Relaxed crystal structures

Ti3GaAl2 (P-3m1), relaxed in r2SCAN:
{"group": "P-3m1", "cell": {"a": 4.513, "c": 5.436}, "sites": [["Ti", "1a", 0, 0, 0], ["Ti", "2d", "1/3", "2/3", 0.3541], ["Ga", "1b", 0, 0, 0.5], ["Al", "2d", "1/3", "2/3", 0.861]]}
